Relaxed structures from a DFT study of Si2H6 adsorbed on Rh(111) precovered with 4.0 Cl per nm²

They can include metastable forms and reference structures, such as a clean host or a free molecule. Learned potentials proposed many of the starting structures, and made any amorphous part.

A slab (Cl4H6Rh64Si2), relaxed in rev-vdW-DF2 with the first 32 atoms held:
76
Lattice="10.7803 0 0 -5.3901 9.336 0 0 0 25" pbc="T T F"
Rh 0 1.556 6
Rh 2.695 1.556 6
Rh 5.39 1.556 6
Rh 8.085 1.556 6
Rh -1.347 3.89 6
Rh 1.347 3.89 6
Rh 4.043 3.89 6
Rh 6.738 3.89 6
Rh -2.695 6.224 6
Rh 0 6.224 6
Rh 2.695 6.224 6
Rh 5.39 6.224 6
Rh -4.043 8.558 6
Rh -1.348 8.558 6
Rh 1.348 8.558 6
Rh 4.043 8.558 6
Rh 1.347 0.778 8.2
Rh 4.043 0.778 8.2
Rh 6.738 0.778 8.2
Rh 9.433 0.778 8.2
Rh 0 3.112 8.2
Rh 2.695 3.112 8.2
Rh 5.39 3.112 8.2
Rh 8.085 3.112 8.2
Rh -1.347 5.446 8.2
Rh 1.347 5.446 8.2
Rh 4.043 5.446 8.2
Rh 6.738 5.446 8.2
Rh -2.695 7.78 8.2
Rh 0 7.78 8.2
Rh 2.695 7.78 8.2
Rh 5.39 7.78 8.2
Rh -0.002 0.001 10.43
Rh 2.693 0.002 10.358
Rh 5.394 0.001 10.43
Rh 8.082 0.005 10.37
Rh 1.343 2.336 10.352
Rh 4.04 2.333 10.357
Rh 6.735 2.336 10.366
Rh 9.427 2.334 10.37
Rh -2.694 4.664 10.43
Rh -0.003 4.672 10.356
Rh 2.697 4.667 10.419
Rh 5.39 4.671 10.357
Rh -1.354 7.006 10.354
Rh 1.342 7.003 10.356
Rh 4.039 7.005 10.352
Rh 6.735 7.003 10.358
Rh 2.69 1.556 12.509
Rh 1.371 3.906 12.546
Rh 4.012 3.908 12.549
Rh -0.005 6.227 12.508
Rh 2.693 6.196 12.546
Rh 5.388 6.228 12.509
Rh 0.009 1.536 12.553
Rh 5.376 1.533 12.558
Rh 8.083 1.557 12.57
Rh -1.369 3.914 12.557
Rh 6.75 3.914 12.558
Rh -2.697 6.202 12.56
Rh -4.069 8.573 12.563
Rh -1.329 8.571 12.56
Rh 1.315 8.565 12.557
Rh 4.065 8.56 12.553
H 8.206 1.51 14.362
Cl 5.335 3.144 14.414
Cl 0.033 3.162 14.426
Cl 2.668 7.726 14.425
Cl -2.699 7.782 14.416
H -5.318 9.286 15.544
Si 8.11 1.53 15.905
H 6.827 0.853 16.247
H 8.045 2.971 16.285
Si 10.028 0.415 16.698
H 0.049 1.352 17.541
H 4.224 8.579 17.525
